Relaxed structures from a DFT study of the reaction O-Hf(NEtMe)3* + H2S → O-Hf(NEtMe)2(SH)* + HNEtMe (co-reactant's ligand exchange; following O-H* + Hf(NEtMe)4 → O-Hf(NEtMe)3* + HNEtMe; the grafted Hf is bonded to one O and one OH of the surface) on α-cristobalite SiO2(101) with 4.9 single silanols per nm²

They can include metastable forms and reference structures, such as a clean host or a free molecule. Learned potentials proposed many of the starting structures, and made any amorphous part.

A slab (C9H41HfN3O64SSi32), relaxed in r2SCAN+rVV10 with the first 40 atoms held:
151
Lattice="12.8567 0 0 -2.0524 12.6918 0 0 0 27.5" pbc="T T F"
H 7.08 2.814 6
H 3.353 5.987 6
H -0.375 9.16 6
H 8.755 12.333 6
H 1.73 0.184 6.474
H 10.859 3.357 6.474
H 7.132 6.53 6.474
H 3.405 9.703 6.474
O 5.86 1.102 7.332
O 2.133 4.275 7.332
O 11.262 7.448 7.332
O 7.535 10.621 7.332
Si 6.589 2.542 7.355
Si 2.862 5.715 7.355
Si -0.866 8.888 7.355
Si 8.264 12.061 7.355
Si 2.254 0.295 7.843
O 9.267 0.518 7.773
Si 11.383 3.467 7.843
O 5.539 3.691 7.773
Si 7.656 6.64 7.843
O 1.812 6.864 7.773
Si 3.929 9.813 7.843
O 10.941 10.037 7.773
O 0 2.816 7.898
O 9.129 5.989 7.898
O 5.402 9.162 7.898
O 1.675 12.335 7.898
Si 5.232 0.017 8.345
O 2.383 1.84 8.29
Si 1.505 3.19 8.345
O 11.512 5.013 8.29
Si 10.634 6.363 8.345
O 7.785 8.186 8.29
Si 6.907 9.536 8.345
O 4.058 11.358 8.29
O 7.806 2.577 8.414
O 4.078 5.75 8.414
O 0.351 8.923 8.414
O 9.481 12.096 8.414
Si 5.378 4.891 8.85
Si 9.107 1.721 8.85
O 10.407 2.678 8.864
O 6.679 5.85 8.862
Si 1.65 8.062 8.852
O 2.952 9.02 8.863
Si 10.784 11.238 8.852
O -0.777 12.199 8.862
O 5.218 0.691 9.808
O 1.518 3.824 9.827
O 10.656 7.006 9.824
O 6.893 10.182 9.829
O 5.204 4.294 10.339
O 1.465 7.454 10.335
O 8.941 1.143 10.354
O 10.615 10.659 10.351
Si 4.529 0.459 11.248
O 9.184 5.358 11.24
O 1.706 11.731 11.216
O 0.042 2.196 11.27
Si 0.849 3.603 11.274
Si 9.981 6.767 11.262
O 5.451 8.549 11.286
Si 6.242 9.957 11.287
O 3.539 1.675 11.622
O -0.161 4.826 11.592
O 8.961 7.977 11.591
O 5.24 11.166 11.666
Si 9.411 1.377 11.885
Si 5.669 4.534 11.871
Si 1.94 7.706 11.865
Si -1.753 10.877 11.883
O 3.401 7.074 12.138
O 10.865 0.749 12.192
O 9.529 2.943 12.245
O 7.137 3.915 12.15
O 5.805 6.108 12.194
O 2.074 9.277 12.166
O -0.292 10.268 12.16
O -1.661 12.447 12.248
O 5.731 0.488 12.335
Si 12.423 1.131 12.401
O 1.993 3.625 12.412
Si 8.68 4.311 12.376
O 11.131 6.792 12.399
Si 4.945 7.461 12.384
O 7.432 9.977 12.388
Si 1.27 10.668 12.379
Si -0.387 5.947 12.742
Si 8.754 9.111 12.724
Si 4.989 12.348 12.739
O 8.34 0.615 12.838
Si 3.331 2.787 12.798
O 4.605 3.792 12.829
O 0.873 6.954 12.829
O 10.022 10.103 12.815
O 8.916 4.983 13.844
O 1.644 11.298 13.789
O -0.199 1.775 13.878
O 5.154 8.055 13.881
H 0.708 1.744 14.217
H 6.121 1.84 14.232
O 3.029 2.13 14.229
H 9.826 4.948 14.169
O -0.731 5.231 14.166
H 6.066 8.159 14.177
O 8.421 8.412 14.165
O 4.606 11.772 14.228
H 8.799 7.542 14.333
H -0.275 4.408 14.371
H 7.982 11.899 14.548
H 2.866 8.933 14.765
H 5.353 11.466 14.786
H 3.741 1.759 14.86
H -0.228 12.663 14.981
H -0.992 10.287 15.054
H 10.519 11.433 15.142
C 6.049 1.97 15.31
H 5.867 3.037 15.483
H 7.847 10.221 15.514
Hf 2.499 11.811 15.525
C -1.46 11.057 15.671
S 7.432 11.488 15.706
H 7.025 1.724 15.753
H 2.447 7.57 15.788
C 2.51 8.659 15.761
N 4.968 1.158 15.873
H 1.5 9.057 15.902
C -0.477 12.192 15.937
H 1.083 0.274 16.55
H 11.048 10.594 16.596
N 0.761 11.766 16.575
H 3.922 3.566 16.717
H 4.449 8.715 16.696
C 3.457 9.179 16.829
N 3.572 10.624 16.779
H 2.674 2.347 16.981
C 4.681 1.601 17.253
C 3.641 2.71 17.334
H 5.621 1.936 17.714
H 4.556 12.226 17.727
H 3.103 8.867 17.825
H 5.428 10.69 17.795
C 4.425 11.144 17.825
H 4.333 0.755 17.853
H -0.103 10.496 18.047
C 0.567 11.36 17.95
H 3.525 3.055 18.364
H 1.522 11.083 18.399
H 0.132 12.175 18.551
H 4.015 10.945 18.827

A slab (C9H41HfN3O64SSi32), relaxed in r2SCAN+rVV10 with the first 40 atoms held:
151
Lattice="12.8567 0 0 -2.0524 12.6918 0 0 0 27.5" pbc="T T F"
H 7.08 2.814 6
H 3.353 5.987 6
H -0.375 9.16 6
H 8.755 12.333 6
H 1.73 0.184 6.474
H 10.859 3.357 6.474
H 7.132 6.53 6.474
H 3.405 9.703 6.474
O 5.86 1.102 7.332
O 2.133 4.275 7.332
O 11.262 7.448 7.332
O 7.535 10.621 7.332
Si 6.589 2.542 7.355
Si 2.862 5.715 7.355
Si -0.866 8.888 7.355
Si 8.264 12.061 7.355
Si 2.254 0.295 7.843
O 9.267 0.518 7.773
Si 11.383 3.467 7.843
O 5.539 3.691 7.773
Si 7.656 6.64 7.843
O 1.812 6.864 7.773
Si 3.929 9.813 7.843
O 10.941 10.037 7.773
O 0 2.816 7.898
O 9.129 5.989 7.898
O 5.402 9.162 7.898
O 1.675 12.335 7.898
Si 5.232 0.017 8.345
O 2.383 1.84 8.29
Si 1.505 3.19 8.345
O 11.512 5.013 8.29
Si 10.634 6.363 8.345
O 7.785 8.186 8.29
Si 6.907 9.536 8.345
O 4.058 11.358 8.29
O 7.806 2.577 8.414
O 4.078 5.75 8.414
O 0.351 8.923 8.414
O 9.481 12.096 8.414
Si 1.647 8.063 8.847
Si 10.785 11.239 8.85
Si 9.107 1.72 8.85
O 10.407 2.677 8.864
Si 5.378 4.893 8.852
O 6.68 5.849 8.863
O 2.953 9.016 8.865
O -0.776 12.2 8.862
O 5.23 0.683 9.813
O 1.536 3.818 9.829
O 10.643 7.002 9.827
O 6.91 10.159 9.838
O 1.417 7.454 10.322
O 10.628 10.658 10.348
O 8.943 1.136 10.352
O 5.192 4.325 10.351
O 0.075 2.16 11.248
O 1.769 11.666 11.201
Si 4.565 0.409 11.256
Si 0.879 3.568 11.277
O 9.229 5.326 11.265
Si 10.006 6.747 11.284
O 5.479 8.505 11.302
Si 6.286 9.907 11.302
O -0.137 4.777 11.612
O 8.978 7.938 11.65
O 3.558 1.599 11.658
O 5.269 11.107 11.682
Si 1.946 7.651 11.837
Si 9.434 1.352 11.88
Si 5.68 4.513 11.884
Si -1.718 10.865 11.873
O 3.411 6.995 12.003
O 7.152 3.883 12.099
O -0.256 10.239 12.125
O 10.893 0.719 12.157
O 2.113 9.215 12.191
O 5.768 0.43 12.342
O 9.543 2.911 12.263
O 5.808 6.072 12.294
O -1.614 12.432 12.25
Si 12.448 1.105 12.382
O 2.024 3.567 12.415
Si 8.688 4.278 12.382
O 11.183 6.77 12.389
Si 4.924 7.418 12.374
O 7.469 9.925 12.403
Si 1.307 10.613 12.361
Si 5.032 12.299 12.744
O 8.378 0.57 12.834
Si 3.359 2.734 12.813
O 4.636 3.732 12.831
Si -0.36 5.904 12.755
O 0.916 6.897 12.832
Si 8.813 9.095 12.772
O 10.063 10.11 12.812
O 1.676 11.247 13.774
O -0.199 1.765 13.859
O 8.833 4.93 13.863
O 5.104 7.986 13.888
H 4.685 8.817 14.131
H 0.695 1.716 14.225
H 6.161 1.794 14.229
H 9.73 5.05 14.198
O -0.698 5.198 14.182
O 4.676 11.702 14.235
O 3.064 2.099 14.259
H -0.335 4.32 14.336
O 8.69 8.482 14.271
H 8.147 7.694 14.378
H 8.035 11.969 14.558
H 2.512 8.669 14.823
H 5.46 11.51 14.804
H 3.777 1.725 14.872
H -0.993 10.266 15.046
H -0.208 12.638 14.969
H 10.529 11.421 15.138
C 6.118 1.896 15.312
H 7.872 10.236 15.417
H 5.938 2.958 15.517
Hf 2.509 11.746 15.51
H 7.108 1.646 15.72
C -1.451 11.041 15.664
S 7.492 11.501 15.696
N 5.058 1.064 15.882
C 2.192 8.507 15.857
C -0.461 12.169 15.926
H 2.018 7.437 15.975
H 1.238 9.024 15.995
H 1.108 0.257 16.538
H 11.055 10.58 16.589
N 0.776 11.736 16.564
H 4.161 8.42 16.729
N 3.515 10.418 16.683
H 3.99 3.42 16.827
C 3.233 9.003 16.845
H 2.779 2.161 17.085
C 4.809 1.462 17.283
C 3.744 2.54 17.426
H 4.716 11.95 17.494
H 5.44 10.339 17.567
C 4.49 10.889 17.646
H 5.755 1.805 17.723
H 4.502 0.592 17.873
H 2.881 8.81 17.872
C 0.585 11.336 17.941
H -0.096 10.481 18.045
H 1.539 11.047 18.386
H 3.645 2.853 18.468
H 0.166 12.159 18.542
H 4.134 10.769 18.681

A slab (C9H39HfN3O64Si32), relaxed in r2SCAN+rVV10 with the first 40 atoms held:
148
Lattice="12.8567 0 0 -2.0524 12.6918 0 0 0 27.5" pbc="T T F"
H 7.08 2.814 6
H 3.353 5.987 6
H -0.375 9.16 6
H 8.755 12.333 6
H 1.73 0.184 6.474
H 10.859 3.357 6.474
H 7.132 6.53 6.474
H 3.405 9.703 6.474
O 5.86 1.102 7.332
O 2.133 4.275 7.332
O 11.262 7.448 7.332
O 7.535 10.621 7.332
Si 6.589 2.542 7.355
Si 2.862 5.715 7.355
Si -0.866 8.888 7.355
Si 8.264 12.061 7.355
Si 2.254 0.294 7.843
O 9.266 0.518 7.774
Si 11.383 3.467 7.843
O 5.539 3.691 7.774
Si 7.656 6.64 7.843
O 1.812 6.864 7.774
Si 3.929 9.813 7.843
O 10.942 10.037 7.774
O 0 2.816 7.898
O 9.129 5.989 7.898
O 5.402 9.162 7.898
O 1.675 12.335 7.898
Si 5.232 0.017 8.345
O 2.383 1.84 8.29
Si 1.505 3.19 8.345
O 11.512 5.013 8.29
Si 10.634 6.363 8.345
O 7.785 8.186 8.29
Si 6.907 9.536 8.345
O 4.058 11.358 8.29
O 7.806 2.577 8.414
O 4.078 5.75 8.414
O 0.351 8.923 8.414
O 9.48 12.096 8.414
Si 9.107 1.72 8.852
O 10.407 2.677 8.865
Si 5.378 4.892 8.852
O 6.679 5.849 8.863
Si 1.651 8.063 8.851
O 2.952 9.021 8.863
Si 10.781 11.238 8.853
O -0.776 12.196 8.863
O 5.221 0.686 9.812
O 1.524 3.827 9.825
O 10.656 7.002 9.825
O 6.907 10.185 9.826
O 5.2 4.313 10.349
O 1.471 7.454 10.336
O 10.591 10.663 10.35
O 8.934 1.143 10.354
O 9.188 5.348 11.243
O 5.458 8.526 11.247
O 1.709 11.727 11.222
Si 4.539 0.452 11.254
O 0.067 2.177 11.258
Si 0.856 3.594 11.27
Si 9.979 6.762 11.264
Si 6.252 9.934 11.275
O 3.552 1.667 11.636
O -0.164 4.809 11.591
O 8.962 7.971 11.591
O 5.233 11.13 11.657
Si 9.41 1.365 11.888
Si 5.665 4.538 11.884
Si 1.936 7.704 11.868
Si 11.081 10.865 11.883
O -0.31 10.248 12.124
O 10.873 0.756 12.171
O 7.132 3.92 12.155
O 5.796 6.109 12.235
O 3.402 7.091 12.157
O 2.063 9.277 12.176
O 5.745 0.475 12.339
O 9.515 2.931 12.258
O -1.666 12.432 12.261
Si 12.428 1.125 12.394
O 2 3.624 12.408
Si 8.679 4.305 12.381
O 11.132 6.78 12.4
Si 4.95 7.474 12.379
O 7.421 9.956 12.394
Si 1.242 10.66 12.366
Si -0.388 5.931 12.739
Si 8.744 9.093 12.741
Si 5 12.316 12.724
O 8.342 0.587 12.83
Si 3.332 2.784 12.804
O 4.607 3.787 12.842
O 0.872 6.941 12.824
O 10.017 10.082 12.823
O 8.911 4.978 13.849
O 5.19 8.138 13.849
O 1.57 11.291 13.79
O -0.185 1.789 13.863
H 0.73 1.777 14.183
O 3.012 2.13 14.235
H 9.822 4.943 14.174
O -0.721 5.211 14.164
H 6.108 8.133 14.157
O 8.394 8.373 14.162
O 4.602 11.71 14.205
H 6.097 1.743 14.251
H -0.304 4.361 14.338
H 8.782 7.507 14.327
H 4.985 10.876 14.503
H 2.655 8.671 14.738
H 3.712 1.735 14.864
H -1.113 10.386 15.053
H 1.832 0.028 15.166
C 6.028 1.867 15.329
H 10.466 11.59 15.273
H 5.888 2.939 15.507
Hf 2.437 11.744 15.519
C -1.524 11.124 15.746
H 6.992 1.58 15.772
C 2.365 8.467 15.771
N 4.913 1.092 15.884
H 2.257 7.387 15.874
H 1.387 8.923 15.956
C -0.471 12.174 16.083
H 4.372 8.499 16.538
N 3.58 10.44 16.585
H 10.983 10.599 16.636
N 0.761 11.628 16.642
H 4.13 3.601 16.739
C 3.414 9.007 16.727
H 1.156 0.226 16.778
H 2.741 2.537 16.955
H 5.612 10.52 17.198
C 4.641 1.551 17.263
C 3.736 2.775 17.334
H 4.733 12.052 17.301
C 4.633 10.969 17.43
H 4.176 0.741 17.832
H 5.599 1.77 17.757
H 3.136 8.763 17.766
H -0.091 10.229 18
C 0.592 11.089 17.973
H 3.639 3.119 18.366
H 1.554 10.756 18.366
H 4.435 10.781 18.496
H 0.185 11.845 18.663

A slab (C6H32HfN2O64SSi32), relaxed in r2SCAN+rVV10 with the first 40 atoms held:
138
Lattice="12.8567 0 0 -2.0524 12.6918 0 0 0 27.5" pbc="T T F"
H 7.08 2.814 6
H 3.353 5.987 6
H -0.375 9.16 6
H 8.755 12.333 6
H 1.73 0.184 6.474
H 10.859 3.357 6.474
H 7.132 6.53 6.474
H 3.405 9.703 6.474
O 5.86 1.102 7.332
O 2.133 4.275 7.332
O 11.262 7.448 7.332
O 7.535 10.621 7.332
Si 6.589 2.542 7.355
Si 2.862 5.715 7.355
Si -0.866 8.888 7.355
Si 8.264 12.061 7.355
Si 2.254 0.295 7.843
O 9.267 0.518 7.773
Si 11.383 3.467 7.843
O 5.539 3.691 7.773
Si 7.656 6.64 7.843
O 1.812 6.864 7.773
Si 3.929 9.813 7.843
O 10.941 10.037 7.773
O 0 2.816 7.898
O 9.129 5.989 7.898
O 5.402 9.162 7.898
O 1.675 12.335 7.898
Si 5.232 0.017 8.345
O 2.383 1.84 8.29
Si 1.505 3.19 8.345
O 11.512 5.013 8.29
Si 10.634 6.363 8.345
O 7.785 8.186 8.29
Si 6.907 9.536 8.345
O 4.058 11.358 8.29
O 7.806 2.577 8.414
O 4.078 5.75 8.414
O 0.351 8.923 8.414
O 9.481 12.096 8.414
Si 1.651 8.062 8.847
Si 9.107 1.72 8.855
O 10.407 2.676 8.865
Si 5.379 4.894 8.852
O 6.681 5.849 8.863
O 2.951 9.022 8.863
Si 10.781 11.238 8.855
O -0.776 12.195 8.863
O 5.215 0.659 9.829
O 1.513 3.839 9.817
O 10.655 7.008 9.823
O 6.933 10.19 9.819
O 1.465 7.44 10.324
O 8.929 1.153 10.362
O 5.198 4.331 10.356
O 10.596 10.664 10.355
O 9.193 5.352 11.239
O 5.441 8.543 11.211
Si 4.544 0.461 11.285
O 0.069 2.177 11.254
Si 0.837 3.605 11.257
Si 9.977 6.771 11.261
Si 6.249 9.944 11.252
O 1.687 11.752 11.296
O 3.573 1.698 11.646
O -0.197 4.806 11.579
O 8.954 7.978 11.587
O 5.235 11.157 11.588
Si 9.398 1.371 11.899
Si 5.667 4.57 11.889
Si 1.928 7.694 11.854
Si 11.068 10.869 11.894
O 3.401 7.095 12.141
O 10.866 0.77 12.175
O 7.129 3.947 12.158
O 5.801 6.142 12.241
O 2.046 9.268 12.152
O -0.327 10.249 12.158
O 9.497 2.936 12.279
O -1.677 12.437 12.267
O 5.746 0.472 12.379
Si 12.422 1.133 12.396
O 1.994 3.663 12.378
Si 8.678 4.322 12.386
O 11.129 6.795 12.397
Si 4.942 7.502 12.356
O 7.398 9.956 12.39
Si 1.227 10.643 12.402
Si -0.402 5.929 12.732
Si 8.726 9.096 12.739
Si 5.005 12.295 12.708
O 8.336 0.579 12.841
Si 3.326 2.835 12.784
O 4.603 3.829 12.85
O 0.871 6.924 12.809
O 9.993 10.094 12.83
O 8.913 5.016 13.843
O 5.176 8.213 13.809
O -0.187 1.807 13.859
O 1.57 11.193 13.858
H 6.081 8.162 14.149
O 4.661 11.548 14.143
H 0.726 1.792 14.185
O 2.96 2.204 14.223
H 9.816 4.967 14.185
O -0.732 5.21 14.156
O 8.373 8.367 14.153
H -0.332 4.349 14.323
H 8.735 7.486 14.301
H 4.974 10.637 14.252
H 2.216 8.438 14.708
H 3.685 1.91 14.824
H -0.957 10.546 15.099
H 6.272 1.368 15.207
H 2.101 0.115 15.413
Hf 2.584 11.494 15.533
H 10.678 11.768 15.486
C 2.048 8.251 15.771
H 1.802 7.195 15.885
C -1.316 11.223 15.878
S 5.274 1.163 16.086
H 1.181 8.837 16.089
H 4.123 7.978 16.243
C -0.211 12.193 16.282
N 3.649 10.011 16.404
C 3.287 8.613 16.568
H 5.747 9.749 16.592
H -1.66 10.622 16.722
N 1.003 11.536 16.768
H 5.16 11.386 16.94
H 1.474 0.199 17.049
C 4.919 10.323 17.039
H 3.127 8.396 17.636
H 4.902 10.088 18.112
H 0.087 10.18 18.121
C 0.854 10.965 18.091
H 1.797 10.522 18.413
H 0.569 11.732 18.823

A slab (C6H32HfN2O64SSi32), relaxed in r2SCAN+rVV10 with the first 40 atoms held:
138
Lattice="12.8567 0 0 -2.0524 12.6918 0 0 0 27.5" pbc="T T F"
H 7.08 2.814 6
H 3.353 5.987 6
H -0.375 9.16 6
H 8.755 12.333 6
H 1.73 0.184 6.474
H 10.859 3.357 6.474
H 7.132 6.53 6.474
H 3.405 9.703 6.474
O 5.86 1.102 7.332
O 2.133 4.275 7.332
O 11.262 7.448 7.332
O 7.535 10.621 7.332
Si 6.589 2.542 7.355
Si 2.862 5.715 7.355
Si -0.866 8.888 7.355
Si 8.264 12.061 7.355
Si 2.254 0.295 7.843
O 9.267 0.518 7.773
Si 11.383 3.467 7.843
O 5.539 3.691 7.773
Si 7.656 6.64 7.843
O 1.812 6.864 7.773
Si 3.929 9.813 7.843
O 10.941 10.037 7.773
O 0 2.816 7.898
O 9.129 5.989 7.898
O 5.402 9.162 7.898
O 1.675 12.335 7.898
Si 5.232 0.017 8.345
O 2.383 1.84 8.29
Si 1.505 3.19 8.345
O 11.512 5.013 8.29
Si 10.634 6.363 8.345
O 7.785 8.186 8.29
Si 6.907 9.536 8.345
O 4.058 11.358 8.29
O 7.806 2.577 8.414
O 4.078 5.75 8.414
O 0.351 8.923 8.414
O 9.481 12.096 8.414
Si 1.651 8.063 8.847
Si 9.107 1.719 8.854
O 10.407 2.677 8.864
Si 5.378 4.893 8.853
O 6.68 5.849 8.862
O 2.951 9.022 8.863
Si 10.781 11.237 8.855
O -0.776 12.195 8.862
O 5.216 0.661 9.828
O 1.51 3.842 9.816
O 10.653 7.008 9.823
O 6.929 10.19 9.819
O 1.466 7.441 10.325
O 8.933 1.149 10.36
O 5.199 4.33 10.357
O 10.598 10.661 10.354
O 9.184 5.364 11.244
O 5.444 8.546 11.22
Si 4.543 0.465 11.283
O 0.062 2.187 11.254
Si 0.834 3.613 11.255
Si 9.974 6.779 11.262
Si 6.249 9.949 11.255
O 1.688 11.755 11.293
O 3.57 1.701 11.637
O -0.196 4.817 11.577
O 8.959 7.992 11.586
O 5.235 11.162 11.592
Si 9.402 1.375 11.897
Si 5.665 4.568 11.891
Si 1.929 7.698 11.854
Si 11.073 10.874 11.892
O 3.401 7.097 12.143
O 2.05 9.273 12.148
O 10.868 0.774 12.181
O 7.129 3.946 12.162
O 5.799 6.14 12.241
O -0.323 10.255 12.158
O 9.5 2.942 12.265
O -1.672 12.444 12.253
O 5.745 0.479 12.378
Si 12.425 1.138 12.396
O 1.993 3.67 12.374
Si 8.677 4.324 12.387
O 11.127 6.802 12.397
Si 4.943 7.501 12.361
O 7.401 9.967 12.39
Si 1.232 10.647 12.401
Si -0.402 5.938 12.732
Si 8.73 9.108 12.74
Si 5.005 12.304 12.708
O 8.336 0.588 12.838
Si 3.321 2.835 12.779
O 4.6 3.825 12.85
O 0.87 6.932 12.811
O 9.997 10.105 12.834
O 8.917 5.007 13.848
O 5.178 8.204 13.818
O -0.173 1.805 13.86
O 1.583 11.199 13.855
O 4.659 11.566 14.147
H 0.743 1.794 14.176
O 2.944 2.194 14.211
H 9.824 4.962 14.182
O -0.737 5.219 14.156
H 6.084 8.156 14.155
O 8.372 8.38 14.153
H -0.31 4.377 14.343
H 8.755 7.511 14.318
H 4.989 10.665 14.276
H 2.33 8.443 14.698
H 3.672 1.904 14.813
H 6.28 1.413 15.162
H -0.11 12.512 15.248
Hf 2.589 11.534 15.527
C 2.115 8.273 15.755
H 1.878 7.215 15.877
S 5.288 1.209 16.048
H 1.226 8.851 16.023
H 4.175 8.047 16.315
C -0.222 12.267 16.31
N 3.648 10.069 16.435
H -1.053 11.548 16.373
C 3.312 8.666 16.599
H 0.558 1.285 16.663
H 5.739 9.858 16.727
N 1.006 11.617 16.766
H 2.272 1.577 17.012
H 5.101 11.489 17.007
C 1.467 0.842 17.077
C 4.88 10.423 17.121
H 3.113 8.453 17.662
H 1.278 0.636 18.131
C 0.886 11.06 18.099
H 4.818 10.213 18.197
H 0.003 10.409 18.171
H 1.77 10.468 18.336
H 0.787 11.833 18.87

A slab (C6H32HfN2O64SSi32), relaxed in r2SCAN+rVV10 with the first 40 atoms held:
138
Lattice="12.8567 0 0 -2.0524 12.6918 0 0 0 27.5" pbc="T T F"
H 7.08 2.814 6
H 3.353 5.987 6
H -0.375 9.16 6
H 8.755 12.333 6
H 1.73 0.184 6.474
H 10.859 3.357 6.474
H 7.132 6.53 6.474
H 3.405 9.703 6.474
O 5.86 1.102 7.332
O 2.133 4.275 7.332
O 11.262 7.448 7.332
O 7.535 10.621 7.332
Si 6.589 2.542 7.355
Si 2.862 5.715 7.355
Si -0.866 8.888 7.355
Si 8.264 12.061 7.355
Si 2.254 0.295 7.843
O 9.267 0.518 7.773
Si 11.383 3.467 7.843
O 5.539 3.691 7.773
Si 7.656 6.64 7.843
O 1.812 6.864 7.773
Si 3.929 9.813 7.843
O 10.941 10.037 7.773
O 0 2.816 7.898
O 9.129 5.989 7.898
O 5.402 9.162 7.898
O 1.675 12.335 7.898
Si 5.232 0.017 8.345
O 2.383 1.84 8.29
Si 1.505 3.19 8.345
O 11.512 5.013 8.29
Si 10.634 6.363 8.345
O 7.785 8.186 8.29
Si 6.907 9.536 8.345
O 4.058 11.358 8.29
O 7.806 2.577 8.414
O 4.078 5.75 8.414
O 0.351 8.923 8.414
O 9.481 12.096 8.414
Si 1.651 8.063 8.847
Si 9.107 1.719 8.855
O 10.407 2.676 8.864
Si 5.379 4.894 8.851
O 6.68 5.85 8.862
O 2.95 9.022 8.863
Si 10.781 11.237 8.855
O -0.776 12.195 8.863
O 5.217 0.653 9.831
O 1.513 3.835 9.82
O 10.654 7.009 9.822
O 6.927 10.194 9.818
O 1.467 7.439 10.324
O 8.929 1.153 10.362
O 5.2 4.329 10.353
O 10.598 10.66 10.353
O 9.192 5.355 11.238
O 5.432 8.555 11.21
Si 4.544 0.465 11.286
O 0.059 2.181 11.256
Si 0.833 3.604 11.26
Si 9.974 6.773 11.26
Si 6.242 9.955 11.252
O 1.679 11.76 11.309
O 3.577 1.711 11.627
O -0.194 4.811 11.58
O 8.953 7.981 11.584
O 5.231 11.168 11.595
Si 9.395 1.372 11.901
Si 5.669 4.576 11.884
Si 1.929 7.696 11.853
Si 11.067 10.868 11.893
O 3.401 7.097 12.145
O 2.047 9.272 12.146
O 10.862 0.767 12.177
O 7.13 3.952 12.157
O 5.806 6.15 12.226
O -0.329 10.248 12.162
O 9.498 2.938 12.274
O -1.678 12.437 12.259
O 5.739 0.48 12.386
Si 12.418 1.13 12.395
O 1.985 3.654 12.389
Si 8.678 4.323 12.386
O 11.128 6.801 12.394
Si 4.944 7.506 12.354
O 7.394 9.96 12.388
Si 1.226 10.643 12.407
Si -0.403 5.935 12.73
Si 8.722 9.1 12.736
Si 4.999 12.306 12.718
O 8.334 0.583 12.842
Si 3.331 2.839 12.774
O 4.595 3.846 12.841
O 0.87 6.929 12.809
O 9.989 10.097 12.829
O 8.918 5.02 13.841
O 5.185 8.208 13.81
O -0.186 1.795 13.862
O 1.568 11.178 13.87
H 6.094 8.163 14.139
O 8.366 8.37 14.15
O 4.647 11.554 14.149
H 0.727 1.774 14.183
O 2.992 2.189 14.213
H 9.821 4.967 14.182
O -0.736 5.218 14.156
H -0.324 4.366 14.331
H 8.73 7.489 14.298
H 4.987 10.655 14.268
H 2.317 8.401 14.677
H 3.748 1.867 14.757
H -0.983 10.55 15.099
H 2.133 0.094 15.452
H 10.688 11.81 15.475
Hf 2.574 11.465 15.551
C 2.12 8.202 15.733
H 1.896 7.139 15.831
C -1.332 11.233 15.876
S 5.411 1.132 15.959
H 1.229 8.763 16.029
H 4.188 7.976 16.26
C -0.202 12.161 16.308
N 3.659 9.994 16.418
C 3.327 8.588 16.566
H 5.756 9.771 16.646
H -1.71 10.638 16.709
N 0.991 11.462 16.787
H 4.586 1.342 16.998
H 5.133 11.397 16.98
H 1.496 0.163 17.086
C 4.911 10.331 17.076
H 3.144 8.359 17.628
H 0.033 10.067 18.071
H 4.878 10.096 18.149
C 0.811 10.841 18.082
H 1.742 10.373 18.403
H 0.522 11.582 18.84
